Relaxed surfaces of Li2PO2N (Cmc21)

Miller indices refer to the conventional cell with roughly a = 9.1 Å, b = 5.4 Å, c = 4.7 Å. A slab's termination, or an adsorbate's site, needn't be the most stable one. Unless it was free, the lattice is the bulk crystal's, which may come from another functional.

A (100) slab (12 Li, 6 N, 12 O and 6 P atoms), relaxed in r2SCAN:
36
Lattice="4.7008 0 0 0 5.3851 0 0 0 26.0723" pbc="T T F"
Li 2.409 1.889 7.16
Li 0.058 3.496 7.16
O 4.29 1.69 7.279
O 1.94 3.695 7.279
N 1.612 0.618 8.49
P 4.692 0.841 8.502
P 2.341 4.544 8.502
N 3.962 4.767 8.49
O 4.319 1.632 9.789
O 1.969 3.753 9.789
Li 2.352 1.837 10.031
Li 0.001 3.548 10.031
Li 0.01 0.851 11.535
Li 2.36 4.534 11.535
O 1.965 1.041 11.777
O 4.315 4.344 11.777
P 2.352 1.858 13.036
N 3.97 2.073 13.036
N 1.619 3.312 13.036
P 0.001 3.527 13.036
O 1.965 1.041 14.295
O 4.315 4.344 14.295
Li 0.01 0.851 14.537
Li 2.36 4.534 14.537
Li 2.352 1.837 16.041
Li 0.001 3.548 16.041
O 4.319 1.632 16.283
O 1.969 3.753 16.283
N 1.612 0.618 17.583
P 4.692 0.841 17.571
P 2.341 4.544 17.571
N 3.962 4.767 17.583
O 4.29 1.69 18.793
O 1.94 3.695 18.793
Li 2.409 1.889 18.912
Li 0.058 3.496 18.912

A (110) slab (12 Li, 6 N, 12 O and 6 P atoms), relaxed in r2SCAN:
36
Lattice="4.7008 0 0 0 5.2501 0 0 0 28.001" pbc="T T F"
Li 2.463 4.728 7.095
O 4.283 4.811 7.251
P 4.676 0.131 8.616
O 4.311 1.626 8.691
Li 2.436 1.846 8.828
N 1.615 5.225 8.796
N 3.962 4.598 9.876
P 2.354 4.518 10.08
Li 0.016 2.734 10.174
O 1.945 3.026 10.192
O 1.958 5.222 11.405
Li 4.694 0.059 11.69
Li 2.355 1.863 11.687
O 4.303 1.969 11.938
O 4.306 4.141 13.219
Li 2.345 4.45 13.183
P 4.69 2.64 13.279
N 1.607 2.531 13.47
N 3.957 1.899 14.531
P 2.339 1.79 14.722
O 1.955 0.288 14.782
Li 4.695 5.23 14.818
O 1.953 2.461 16.063
Li 0.004 2.567 16.314
Li 2.344 4.371 16.311
O 4.309 4.458 16.596
O 4.295 1.404 17.809
Li 2.367 1.696 17.827
P 0.003 5.162 17.921
N 1.612 5.082 18.125
Li 0.086 2.584 19.173
N 3.965 4.455 19.205
O 1.961 2.804 19.31
P 2.326 4.299 19.385
O 1.932 4.869 20.75
Li 0.112 4.952 20.906

A (112) slab (20 Li, 10 N, 20 O and 10 P atoms), relaxed in r2SCAN with the first 23 atoms held:
60
Lattice="5.2501 0 0 -0.2734 10.3724 0 0 0 24.2046" pbc="T T F"
Li 3.106 1.172 10.158
Li 2.145 6.294 10.191
N 2.171 9.589 10.321
O 3.321 4.775 10.52
N 0.317 3.456 10.802
P 4.821 4.901 10.889
Li 0.258 10.174 10.855
O 4.417 8.584 11.22
P 2.917 8.808 11.539
Li 2.23 3.543 11.589
O 2.255 7.432 11.806
O 2.995 1.806 12.03
Li 4.906 2.173 12.286
Li 0.344 7.423 12.254
N 4.933 5.468 12.416
O 0.833 0.654 12.615
N 2.806 9.707 12.897
P 2.333 0.78 12.984
Li 3.02 6.053 12.95
O 1.929 4.463 13.316
P 0.429 4.687 13.635
Li 4.718 9.795 13.685
O 5.016 3.311 13.901
O 4.413 6.313 6.956
Li 0.264 4.799 7.623
Li 3.139 1.793 7.747
O 2.158 5.355 7.688
P 3.136 6.479 7.673
O 2.881 10.181 7.909
Li 5.023 0.04 8.21
N 4.688 3.104 8.187
O 0.677 8.974 8.348
N 2.913 7.671 8.643
P 2.132 9.153 8.749
Li 2.996 3.856 8.863
O 1.855 2.334 9.08
P 0.309 2.544 9.363
Li 4.91 7.731 9.457
O 5.029 1.121 9.823
O 0.207 5.97 9.958
Li 3.162 3.132 13.822
O 0.271 8.113 14.196
Li 2.167 8.385 14.302
N 2.457 1.364 14.517
O 3.344 6.923 14.676
N 0.353 5.599 14.969
Li 0.47 1.995 15.146
P 4.851 7.067 15.181
O 4.72 0.339 15.428
Li 2.274 5.642 15.504
P 3.242 0.627 15.748
Li 0.383 9.277 16.219
O 2.281 9.684 16.16
N 4.937 7.451 16.699
O 0.972 3.146 16.791
Li 4.993 5.209 16.849
P 2.455 3.068 16.875
O 3.16 4.391 16.874
N 3.245 1.753 16.955
Li 3.186 8.194 16.954

A (111) slab (16 Li, 8 N, 16 O and 8 P atoms), relaxed in r2SCAN with the first 18 atoms held:
48
Lattice="5.2501 0 0 2.4884 6.5932 0 0 0 26.768" pbc="T T F"
P 3.19 4.635 10.932
O 3.595 0.487 11.247
P 5.095 0.724 11.557
O 2.528 3.415 11.622
N 3.079 5.919 11.934
Li 5.867 3.549 12.05
Li 4.992 6.253 12.653
N 5.206 1.747 12.825
Li 3.294 2.471 13.146
O 5.757 4.745 13.622
Li 2.418 5.174 13.749
O 2.202 1.08 13.997
P 0.702 1.394 14.229
O 3.595 3.839 14.543
O 5.29 0.174 14.918
P 5.095 4.076 14.853
N 5.841 2.678 15.23
Li 3.379 0.308 15.346
O 3.114 4.562 7.07
Li 4.91 4.897 7.077
O 4.744 1.021 7.415
P 3.376 1.245 7.934
O 6.104 3.789 7.954
O 2.542 0.01 8.207
P 2.336 4.011 8.232
Li 0.662 0.135 8.68
N 2.999 2.538 8.717
Li 5.088 2.932 9.334
N 2.45 4.997 9.532
Li 5.807 5.631 9.916
O 5.743 1.367 10.29
Li 2.355 1.823 10.603
O 4.686 4.301 10.682
Li 2.49 3.037 15.981
N 5.22 5.103 16.1
Li 3.331 5.927 16.603
O 3.17 1.479 16.835
Li 5.123 1.956 17.047
O 2.25 4.482 17.295
P 5.992 4.805 17.518
O 1.056 0.768 18.083
P 2.639 0.937 18.229
O 5.368 3.547 18.182
Li 3.524 3.581 18.546
N 5.826 6.066 18.476
Li 4.714 0.492 19.368
N 3.05 1.907 19.4
Li 1.196 2.562 19.362

A (021) slab (20 Li, 10 N, 20 O and 10 P atoms), relaxed in r2SCAN with the first 21 atoms held:
60
Lattice="7.0471 0 0 1.2819 6.9295 0 0 0 25.2989" pbc="T T F"
P 6.002 4.993 10.549
Li 2.797 0.377 10.569
Li 0.879 2.681 10.569
O 7.377 4.499 11.066
O 5.766 6.435 11.066
N 4.839 4.026 11.165
N 2.799 2.328 11.26
O 6.846 1.471 11.703
O 2.692 6.465 11.703
P 0.659 0.549 12.604
Li 5.77 2.85 12.593
Li 3.852 5.155 12.593
Li 4.791 0.073 12.906
P 2.866 2.384 12.886
Li 0.943 4.697 12.906
O 4.241 1.89 13.403
O 2.63 3.826 13.403
N 1.704 1.417 13.502
N 7.992 6.649 13.596
O 6.604 3.856 14.039
O 4.993 5.792 14.039
O 7.639 4.684 7.087
O 5.995 6.66 7.087
P 6.901 5.741 7.882
Li 3.795 0.969 8.023
Li 1.643 3.556 8.023
P 0.78 0.649 8.198
Li 6.035 3.041 8.307
Li 4.088 5.381 8.307
O 2.191 0.189 8.72
O 0.584 2.12 8.72
N 7.955 6.619 8.841
N 5.913 4.919 8.941
O 4.549 2.161 9.325
O 2.952 4.08 9.325
Li 5.699 0.829 10.282
P 3.799 3.161 10.266
Li 1.852 5.454 10.282
Li 2.605 0.214 14.934
Li 0.684 2.523 14.934
P 5.826 4.847 14.945
P 8.042 6.691 15.244
Li 4.837 2.087 15.263
Li 2.932 4.376 15.263
O 6.513 1.194 15.78
N 6.877 5.722 15.847
O 2.359 6.187 15.78
N 4.825 4.015 15.895
O 3.451 1.227 16.309
O 1.835 3.17 16.309
P 2.68 2.229 17.248
Li 7.717 4.39 17.175
Li 5.72 6.789 17.175
P 4.891 4.069 17.555
Li 6.926 1.907 17.66
Li 3.135 6.463 17.66
O 6.27 3.579 18.002
O 4.66 5.515 18.002
N 3.719 3.094 18.093
N 1.675 1.394 18.167

A (221) slab (20 Li, 10 N, 20 O and 10 P atoms), relaxed in r2SCAN with the first 25 atoms held:
60
Lattice="5.2501 0 0 2.4884 10.4768 0 0 0 25.4039" pbc="T T F"
O 7.179 9.859 10.628
P 5.679 10.23 10.749
O 2.995 6.962 11.193
Li 4.906 7.41 11.179
N 3.079 1.288 11.296
N 2.444 3.866 11.38
Li 5.782 4.654 11.457
O 5.016 9.289 11.788
Li 4.992 1.83 11.873
Li 3.106 9.551 12.151
O 6.083 6.392 12.353
P 2.333 6.714 12.573
O 4.691 3.601 12.703
P 3.19 3.972 12.823
O 0.507 0.704 13.268
Li 2.418 1.152 13.253
N 3.079 5.506 13.37
N 2.444 8.084 13.454
Li 5.782 8.872 13.531
O 2.528 3.031 13.862
Li 4.992 6.048 13.947
Li 5.867 3.293 14.225
O 3.595 0.134 14.427
P 5.095 0.456 14.647
O 4.691 7.82 14.777
Li 7.287 9.222 6.935
O 5.524 9.084 7.034
N 4.552 5.418 7.507
Li 3.092 6.677 7.508
Li 2.949 4.238 7.788
O 3.299 8.519 8.083
P 4.838 8.789 8.361
O 1.803 5.622 8.458
P 5.517 5.926 8.648
O 3.111 2.851 9.131
Li 4.948 3.367 9.196
N 5.489 7.52 9.152
N 4.899 10.092 9.346
Li 0.635 0.397 9.549
Li 2.178 8.071 9.738
O 5.045 5.134 9.927
Li 3.074 5.353 10.077
O 0.886 2.193 10.181
P 2.391 2.515 10.446
P 3.174 8.198 14.903
Li 2.557 5.413 15.393
N 3.088 9.73 15.413
O 5.805 5.205 15.522
N 5.226 1.819 15.555
Li 3.215 2.489 15.619
O 2.535 7.242 15.923
Li 4.901 10.273 15.88
Li 5.957 7.162 15.987
O 3.648 4.247 16.456
P 5.126 4.432 16.672
O 2.154 1.353 16.956
P 0.67 1.826 17.052
N 6.027 3.433 17.433
O 5.143 1.072 18.102
Li 3.392 1.375 18.324
